Relaxed structures: Pbcn Mo2C(101) on P63/mmc Pt2Si3(0001)

2 cells of Mo2C(101) on 6 of Pt2Si3(0001), with [10-1] along [1-100]; the film is strained by −3.2% and −3.8% in the plane and +3.2% along its normal. The learned potential PET-MAD placed the film on the substrate, for up to three pairs of terminations. DFT then relaxed up to 6 Å on each side of the interface, with the rest of the substrate held and the rest of the film rigid, and the same atoms of each slab alone.

The interface (28 C, 56 Mo, 24 Pt and 36 Si atoms), relaxed in r2SCAN+rVV10:
144
Lattice="0 6.7595 0 -11.7078 0 0 0 0 38.4" pbc="T T F"
Si -9.748 1.148 7.61
Si -5.846 1.148 7.61
Si -1.943 1.148 7.61
Si -11.7 4.528 7.61
Si -7.797 4.528 7.61
Si -3.895 4.528 7.61
Pt -11.699 2.274 8.286
Pt -7.797 2.274 8.286
Pt -3.894 2.274 8.286
Pt -9.748 5.654 8.286
Pt -5.846 5.654 8.286
Pt -1.943 5.654 8.286
Si -11.703 0.016 9.533
Si -7.8 0.016 9.533
Si -3.898 0.016 9.533
Si -9.752 3.395 9.533
Si -5.849 3.395 9.533
Si -1.947 3.395 9.533
Pt -7.814 2.253 11.004
Pt -3.911 2.253 11.004
Pt -0.009 2.253 11.004
Pt -9.765 5.633 11.004
Pt -5.862 5.633 11.004
Pt -1.96 5.633 11.004
Si -9.764 1.127 11.868
Si -5.861 1.127 11.868
Si -1.959 1.127 11.868
Si -7.813 4.507 11.868
Si -3.91 4.507 11.868
Si -0.007 4.507 11.868
Si -11.687 2.155 13.42
Si -7.767 2.277 13.417
Si -3.827 2.272 13.396
Si -9.749 5.543 13.406
Si -1.943 5.576 13.43
Si -5.819 5.717 13.415
Pt -9.644 1.008 14.245
Pt -5.765 1.241 14.248
Pt -1.945 1.039 14.326
Pt -11.678 4.381 14.324
Pt -7.72 4.547 14.261
Pt -3.933 4.49 14.299
Si -9.713 3.245 15.381
Si -0.034 6.697 15.379
Si -3.967 0.127 15.631
Si -2.05 3.599 15.608
Si -5.84 3.338 15.752
Si -7.997 6.592 15.872
Pt -6.058 0.888 16.9
Pt -10.133 1.036 16.921
Pt -8.062 4.224 16.931
Pt -2.433 1.595 17.039
Pt -3.782 4.859 17.032
Pt -0.29 4.962 17.076
Si -0.306 2.511 17.233
Si -8.044 2.051 17.879
Si -6.199 5.582 17.949
Si -9.733 5.653 17.92
Si -2.143 6.077 18.24
Mo -5.577 3.197 18.371
Si -3.082 3.132 18.703
Mo -10.32 3.287 18.769
Mo -0.674 1.05 19.387
Mo -3.685 0.962 19.607
Mo -9.393 0.984 19.734
Mo -6.588 0.978 19.692
C -0.458 3.044 19.831
C -5.123 6.362 19.955
C -10.971 6.479 19.982
C -6.654 3.008 20.052
Mo -3.605 5.003 20.115
Mo -0.66 5.04 20.094
Mo -9.46 5.047 20.381
Mo -6.586 4.984 20.401
Mo -2.051 2.787 21.194
Mo -5.051 2.882 21.439
Mo -10.897 2.902 21.481
C -3.591 1.438 21.64
Mo -7.956 2.776 21.57
C -2.137 4.822 21.587
C -9.503 1.432 21.788
C -8.022 4.814 21.849
Mo -2.046 0.104 21.93
Mo -10.963 0.01 22.033
Mo -5.047 6.756 22.027
Mo -7.945 0.096 22.105
Mo -0.771 4.608 23.212
Mo -3.583 4.749 23.196
Mo -6.538 4.64 23.291
Mo -9.505 4.722 23.275
C -4.985 3.28 23.519
C -0.709 6.626 23.538
C -10.93 3.281 23.563
C -6.502 6.67 23.552
Mo -3.583 1.811 23.76
Mo -6.547 1.941 23.832
Mo -0.747 1.907 23.797
Mo -9.496 1.823 23.869
Mo -10.923 6.541 25.044
Mo -5.069 6.541 25.044
Mo -7.965 6.465 25.053
Mo -2.111 6.465 25.053
C -8.003 1.726 25.338
C -2.149 1.726 25.338
C -9.49 5.104 25.339
C -3.636 5.104 25.339
Mo -10.923 3.665 25.627
Mo -7.961 3.747 25.615
Mo -5.069 3.665 25.627
Mo -2.107 3.747 25.615
Mo -9.475 1.63 26.837
Mo -3.621 1.63 26.837
Mo -6.596 1.522 26.859
Mo -0.742 1.522 26.859
C -10.895 0.182 27.148
C -5.041 0.182 27.148
C -6.514 3.532 27.155
C -0.661 3.532 27.155
Mo -9.445 5.51 27.409
Mo -6.544 5.544 27.385
Mo -3.591 5.51 27.409
Mo -0.691 5.544 27.385
Mo -7.943 3.345 28.695
Mo -2.089 3.345 28.695
Mo -10.893 3.408 28.71
Mo -5.039 3.408 28.71
C -7.988 5.378 28.907
C -2.134 5.378 28.907
C -9.462 1.992 29.031
C -3.608 1.992 29.031
Mo -7.973 0.638 29.097
Mo -2.119 0.638 29.097
Mo -10.882 0.564 29.215
Mo -5.028 0.564 29.215
Mo -9.611 5.137 30.221
Mo -3.757 5.137 30.221
Mo -6.524 5.338 30.343
Mo -0.67 5.338 30.343
C -6.614 0.56 30.697
C -0.76 0.56 30.697
Mo -6.642 2.544 30.802
Mo -0.788 2.544 30.802
C -10.983 3.824 30.886
C -5.129 3.824 30.886

The strained slab of Pbcn Mo2C(101) alone (28 C and 56 Mo atoms), relaxed in r2SCAN+rVV10:
84
Lattice="0 6.7595 0 -11.7078 0 0 0 0 25.6" pbc="T T F"
Mo -10.585 3.102 6.814
Mo -4.732 3.102 6.813
C -10.968 6.341 7.462
C -5.114 6.341 7.463
Mo -9.508 0.972 7.642
Mo -3.654 0.973 7.642
Mo -6.668 0.936 7.691
Mo -0.814 0.936 7.691
C -6.581 3.007 7.657
C -0.727 3.007 7.657
Mo -9.64 4.932 8.287
Mo -3.786 4.932 8.287
Mo -6.492 4.983 8.276
Mo -0.638 4.983 8.276
Mo -7.946 2.787 9.304
Mo -2.092 2.787 9.305
Mo -10.946 2.813 9.366
Mo -5.093 2.813 9.366
C -8.048 4.809 9.645
C -2.194 4.809 9.645
C -9.474 1.404 9.653
C -3.621 1.404 9.653
Mo -7.93 0.093 9.912
Mo -2.076 0.093 9.912
Mo -10.921 6.707 9.946
Mo -5.066 6.706 9.946
Mo -6.595 4.621 11.147
Mo -0.741 4.621 11.147
Mo -9.479 4.699 11.153
Mo -3.626 4.699 11.153
C -10.923 3.261 11.466
C -5.069 3.261 11.466
C -6.539 6.643 11.453
C -0.685 6.643 11.453
Mo -9.49 1.815 11.734
Mo -3.636 1.815 11.734
Mo -6.612 1.912 11.73
Mo -0.758 1.912 11.73
Mo -7.984 6.444 12.97
Mo -2.13 6.444 12.97
Mo -10.942 6.521 12.961
Mo -5.088 6.521 12.961
C -8.021 1.706 13.255
C -2.167 1.706 13.255
C -9.509 5.083 13.256
C -3.655 5.083 13.256
Mo -10.941 3.644 13.544
Mo -5.088 3.644 13.544
Mo -7.98 3.726 13.532
Mo -2.126 3.726 13.532
Mo -6.614 1.501 14.776
Mo -0.761 1.501 14.776
Mo -9.493 1.609 14.754
Mo -3.639 1.609 14.754
C -10.914 0.162 15.065
C -5.06 0.162 15.065
C -6.533 3.511 15.071
C -0.679 3.511 15.071
Mo -9.463 5.489 15.325
Mo -6.563 5.523 15.302
Mo -3.61 5.489 15.325
Mo -0.709 5.523 15.302
Mo -7.962 3.325 16.611
Mo -2.108 3.325 16.611
Mo -10.911 3.387 16.627
Mo -5.057 3.387 16.627
C -8.007 5.358 16.824
C -2.153 5.358 16.824
C -9.48 1.971 16.948
C -3.627 1.971 16.948
Mo -7.991 0.617 17.014
Mo -2.137 0.617 17.014
Mo -10.901 0.543 17.132
Mo -5.047 0.543 17.132
Mo -9.63 5.116 18.138
Mo -3.776 5.116 18.138
Mo -6.543 5.317 18.26
Mo -0.689 5.317 18.26
C -6.632 0.539 18.614
C -0.778 0.539 18.614
Mo -6.661 2.523 18.719
Mo -0.807 2.523 18.719
C -11.002 3.803 18.803
C -5.148 3.803 18.803

The interface (28 C, 56 Mo, 24 Pt and 36 Si atoms), relaxed in r2SCAN+rVV10:
144
Lattice="0 6.7595 0 -11.7078 0 0 0 0 38.4" pbc="T T F"
Si -9.748 1.148 7.632
Si -5.846 1.148 7.632
Si -1.943 1.148 7.632
Si -11.7 4.528 7.632
Si -7.797 4.528 7.632
Si -3.895 4.528 7.632
Pt -11.699 2.274 8.309
Pt -7.797 2.274 8.309
Pt -3.894 2.274 8.309
Pt -9.748 5.654 8.309
Pt -5.846 5.654 8.309
Pt -1.943 5.654 8.309
Si -11.703 0.016 9.555
Si -7.8 0.016 9.555
Si -3.898 0.016 9.555
Si -9.752 3.395 9.555
Si -5.849 3.395 9.555
Si -1.947 3.395 9.555
Pt -7.814 2.253 11.026
Pt -3.911 2.253 11.026
Pt -0.009 2.253 11.026
Pt -9.765 5.633 11.026
Pt -5.862 5.633 11.026
Pt -1.96 5.633 11.026
Si -9.764 1.127 11.89
Si -5.861 1.127 11.89
Si -1.959 1.127 11.89
Si -7.813 4.507 11.89
Si -3.91 4.507 11.89
Si -0.007 4.507 11.89
Si -3.887 2.297 13.435
Si -0.001 2.254 13.405
Si -9.75 5.627 13.447
Si -5.871 5.648 13.421
Si -7.803 2.291 13.463
Si -1.955 5.65 13.459
Pt -5.82 1.137 14.25
Pt -9.775 1.138 14.285
Pt -1.935 1.182 14.307
Pt -11.703 4.468 14.261
Pt -3.936 4.562 14.312
Pt -7.793 4.571 14.392
Si -0.013 0.005 15.548
Si -5.842 3.33 15.621
Si -7.838 0.033 15.662
Si -9.766 3.324 15.712
Si -3.901 6.717 15.721
Si -1.949 3.287 15.775
Pt -5.862 1.152 16.906
Pt -0.009 4.6 16.926
Pt -1.944 0.935 17.009
Pt -9.85 1.035 16.989
Pt -3.894 4.276 17.01
Pt -7.782 4.197 17.126
Si -5.863 5.596 17.639
Si -0.05 2.352 17.716
Si -9.714 5.515 17.811
Si -1.913 5.405 18.108
Si -3.974 2.212 18.16
Si -7.548 2.284 18.466
Mo -0.173 0.344 19.273
Mo -3.076 0.403 19.507
Mo -6.059 0.469 19.598
Mo -8.954 0.576 19.561
C -0.234 2.353 19.617
C -6.042 2.465 19.719
C -10.358 5.716 19.679
C -4.558 5.795 19.709
Mo -8.951 4.189 19.936
Mo -3.214 4.285 19.927
Mo -0.262 4.346 19.876
Mo -6.16 4.416 19.91
Mo -1.539 2.147 21.233
Mo -10.46 2.266 21.165
Mo -4.587 2.28 21.174
Mo -7.442 2.186 21.337
C -1.682 4.185 21.386
C -3.138 0.823 21.509
C -7.53 4.215 21.46
C -9.021 0.824 21.595
Mo -10.419 6.066 21.723
Mo -1.575 6.209 21.719
Mo -4.555 6.104 21.791
Mo -7.474 6.22 21.773
Mo -6.077 4.008 23.007
Mo -0.247 4.008 22.976
Mo -8.979 4.091 23.003
Mo -3.109 4.102 22.982
C -10.423 2.659 23.259
C -4.537 2.654 23.261
C -6.043 6.035 23.281
C -0.176 6.027 23.258
Mo -8.993 1.205 23.615
Mo -3.118 1.195 23.578
Mo -6.061 1.293 23.589
Mo -0.231 1.289 23.562
Mo -7.462 5.845 24.796
Mo -1.608 5.845 24.796
Mo -10.421 5.921 24.787
Mo -4.567 5.921 24.787
C -7.5 1.106 25.081
C -1.646 1.106 25.081
C -8.987 4.484 25.082
C -3.133 4.484 25.082
Mo -10.42 3.045 25.37
Mo -4.566 3.045 25.37
Mo -7.458 3.127 25.358
Mo -1.604 3.127 25.358
Mo -6.081 0.902 26.598
Mo -0.227 0.902 26.598
Mo -8.961 1.003 26.591
Mo -3.107 1.003 26.591
C -6.013 2.916 26.872
C -0.16 2.916 26.872
C -10.393 6.32 26.895
C -4.539 6.32 26.895
Mo -6.052 4.932 27.137
Mo -0.198 4.932 27.137
Mo -8.951 4.887 27.157
Mo -3.098 4.887 27.157
Mo -7.431 2.738 28.419
Mo -1.577 2.738 28.419
Mo -10.422 2.855 28.42
Mo -4.568 2.855 28.42
C -8.992 1.377 28.671
C -3.138 1.377 28.671
C -7.47 4.754 28.662
C -1.616 4.754 28.662
Mo -7.46 6.757 28.906
Mo -1.606 6.757 28.906
Mo -10.418 6.681 29.003
Mo -4.564 6.681 29.003
Mo -9.059 4.545 29.991
Mo -3.205 4.545 29.991
Mo -5.955 4.656 30.108
Mo -0.101 4.656 30.108
C -6.083 6.617 30.542
C -0.229 6.617 30.542
Mo -6.162 1.817 30.605
Mo -0.309 1.817 30.605
Mo -8.953 1.892 30.609
Mo -3.099 1.892 30.609
C -10.473 3.225 30.805
C -4.619 3.225 30.805

The strained slab of Pbcn Mo2C(101) alone (28 C and 56 Mo atoms), relaxed in r2SCAN+rVV10:
84
Lattice="0 6.7595 0 -11.7078 0 0 0 0 25.6" pbc="T T F"
C -10.489 5.725 7.01
C -4.635 5.725 7.01
Mo -8.921 0.232 7.278
Mo -3.067 0.232 7.278
Mo -6.124 0.394 7.342
Mo -0.27 0.395 7.342
C -6.086 2.368 7.336
C -0.232 2.368 7.336
Mo -5.994 4.304 7.756
Mo -0.14 4.304 7.756
Mo -9.118 4.384 7.941
Mo -3.264 4.384 7.941
Mo -10.397 2.261 8.886
Mo -4.543 2.261 8.886
Mo -7.46 2.195 8.973
Mo -1.606 2.195 8.973
C -8.989 0.806 9.201
C -3.136 0.806 9.201
C -7.484 4.202 9.212
C -1.63 4.202 9.212
Mo -10.427 6.1 9.424
Mo -4.573 6.1 9.424
Mo -7.432 6.218 9.472
Mo -1.578 6.218 9.472
Mo -6.056 4.035 10.731
Mo -0.202 4.035 10.73
Mo -8.959 4.082 10.731
Mo -3.105 4.082 10.731
C -10.401 2.643 10.974
C -4.548 2.643 10.974
C -6.013 6.06 10.997
C -0.159 6.06 10.997
Mo -8.974 1.197 11.294
Mo -3.12 1.197 11.294
Mo -6.095 1.318 11.295
Mo -0.241 1.318 11.295
Mo -7.458 5.849 12.518
Mo -1.604 5.849 12.518
Mo -10.416 5.925 12.509
Mo -4.562 5.925 12.509
C -7.496 1.11 12.803
C -1.642 1.11 12.803
C -8.983 4.488 12.804
C -3.129 4.488 12.804
Mo -10.416 3.049 13.092
Mo -4.562 3.049 13.092
Mo -7.454 3.13 13.08
Mo -1.6 3.13 13.08
Mo -6.077 0.905 14.32
Mo -0.223 0.905 14.32
Mo -8.957 1.007 14.313
Mo -3.103 1.007 14.313
C -6.009 2.92 14.594
C -0.155 2.92 14.594
C -10.389 6.324 14.617
C -4.535 6.324 14.617
Mo -8.947 4.891 14.879
Mo -6.047 4.935 14.859
Mo -3.093 4.891 14.879
Mo -0.194 4.935 14.859
Mo -7.427 2.742 16.141
Mo -1.573 2.742 16.141
Mo -10.418 2.859 16.142
Mo -4.564 2.859 16.142
C -8.988 1.381 16.393
C -3.134 1.381 16.393
C -7.466 4.758 16.384
C -1.612 4.758 16.384
Mo -7.456 0.001 16.628
Mo -1.602 0.001 16.628
Mo -10.414 6.685 16.725
Mo -4.56 6.685 16.725
Mo -9.055 4.548 17.713
Mo -3.201 4.548 17.713
Mo -5.951 4.66 17.829
Mo -0.097 4.66 17.829
Mo -6.158 1.821 18.327
Mo -0.304 1.821 18.327
Mo -8.949 1.896 18.331
Mo -3.095 1.896 18.331
C -6.079 6.621 18.264
C -0.225 6.621 18.264
C -10.469 3.229 18.527
C -4.615 3.229 18.527

The interface (28 C, 56 Mo, 24 Pt and 36 Si atoms), relaxed in r2SCAN+rVV10:
144
Lattice="0 6.7595 0 -11.7078 0 0 0 0 38.4" pbc="T T F"
Pt -9.767 1.131 7.692
Pt -5.864 1.131 7.692
Pt -1.962 1.131 7.692
Pt -7.816 4.511 7.692
Pt -3.913 4.511 7.692
Pt -0.01 4.511 7.692
Si -7.816 2.257 8.289
Si -3.913 2.257 8.289
Si -0.011 2.257 8.289
Si -9.767 5.636 8.289
Si -5.865 5.636 8.289
Si -1.962 5.636 8.289
Si -9.764 1.134 10.024
Si -5.861 1.134 10.024
Si -1.959 1.134 10.024
Si -7.813 4.514 10.024
Si -3.91 4.514 10.024
Si -0.007 4.514 10.024
Pt -7.813 2.261 10.771
Pt -3.91 2.261 10.771
Pt -0.008 2.261 10.771
Pt -9.764 5.641 10.771
Pt -5.862 5.641 10.771
Pt -1.959 5.641 10.771
Si -7.811 0.006 12.131
Si -3.908 0.006 12.131
Si -0.006 0.006 12.131
Si -9.762 3.386 12.131
Si -5.86 3.386 12.131
Si -1.957 3.386 12.131
Pt -7.799 2.289 13.509
Pt -3.889 2.306 13.514
Pt -0.009 2.33 13.451
Pt -5.857 5.611 13.507
Pt -9.761 5.697 13.49
Pt -1.971 5.715 13.515
Si -5.835 1.13 14.348
Si -0.021 4.57 14.343
Si -9.768 1.185 14.379
Si -1.948 1.187 14.432
Si -7.839 4.535 14.403
Si -3.88 4.538 14.438
Si -0.006 2.255 15.82
Si -5.857 5.646 15.907
Si -9.762 5.699 15.908
Si -7.803 2.246 15.955
Si -3.849 2.288 15.967
Si -1.985 5.714 15.97
Pt -5.785 1.093 16.764
Pt -9.826 1.176 16.848
Pt -0.014 4.464 16.759
Pt -1.869 1.217 16.921
Pt -7.838 4.594 16.86
Pt -3.911 4.575 16.897
Si -5.915 3.348 17.657
Si -11.694 6.615 17.726
Si -9.811 3.406 17.816
Si -1.812 3.415 18.092
Si -4.267 6.432 18.445
Si -7.598 6.415 18.468
Mo -8.92 1.463 19.512
Mo -6.024 1.554 19.532
Mo -3.058 1.559 19.474
Mo -0.187 1.653 19.459
C -5.972 6.288 19.588
C -0.21 6.398 19.607
C -10.327 3.042 19.685
C -4.486 2.952 19.718
Mo -0.2 4.428 19.833
Mo -3.134 4.456 19.918
Mo -8.892 4.574 19.919
Mo -6.029 4.332 19.987
Mo -10.418 6.501 21.159
Mo -4.546 6.509 21.195
Mo -1.486 6.597 21.247
Mo -7.35 6.6 21.279
C -1.619 4.563 21.38
C -8.953 1.175 21.541
C -3.074 1.179 21.482
C -7.474 4.57 21.454
Mo -1.517 2.547 21.704
Mo -7.416 2.553 21.75
Mo -10.355 2.686 21.725
Mo -4.5 2.646 21.791
Mo -8.916 4.677 22.995
Mo -3.06 4.66 22.972
Mo -6.027 4.758 23.006
Mo -0.199 4.755 22.979
C -0.119 2.735 23.25
C -10.365 6.102 23.245
C -5.993 2.733 23.27
C -4.487 6.11 23.26
Mo -6.011 0.715 23.578
Mo -0.17 0.714 23.554
Mo -8.93 0.793 23.583
Mo -3.062 0.803 23.567
Mo -10.368 2.841 24.777
Mo -4.514 2.841 24.777
Mo -7.41 2.918 24.786
Mo -1.556 2.918 24.786
C -7.447 0.897 25.07
C -1.593 0.897 25.07
C -8.935 4.279 25.072
C -3.081 4.279 25.072
Mo -7.406 5.636 25.348
Mo -1.552 5.636 25.348
Mo -10.367 5.718 25.359
Mo -4.513 5.718 25.359
Mo -8.909 1 26.58
Mo -3.055 1 26.58
Mo -6.029 1.102 26.588
Mo -0.175 1.102 26.588
C -10.341 2.443 26.884
C -4.487 2.443 26.884
C -5.961 5.847 26.861
C -0.107 5.847 26.861
Mo -5.999 3.831 27.127
Mo -0.145 3.831 27.127
Mo -8.899 3.876 27.147
Mo -3.045 3.876 27.147
Mo -10.37 5.908 28.41
Mo -4.516 5.908 28.41
Mo -7.379 6.024 28.409
Mo -1.525 6.024 28.409
C -8.939 0.626 28.66
C -3.085 0.626 28.66
C -7.417 4.009 28.652
C -1.564 4.009 28.652
Mo -7.407 2.006 28.895
Mo -1.553 2.006 28.895
Mo -10.365 2.082 28.993
Mo -4.511 2.082 28.993
Mo -9.007 4.218 29.981
Mo -3.153 4.218 29.981
Mo -5.903 4.107 30.097
Mo -0.049 4.107 30.097
C -6.03 2.146 30.532
C -0.176 2.146 30.532
Mo -8.9 0.111 30.598
Mo -3.046 0.111 30.598
Mo -6.11 0.186 30.595
Mo -0.256 0.186 30.595
C -10.42 5.538 30.795
C -4.566 5.538 30.795
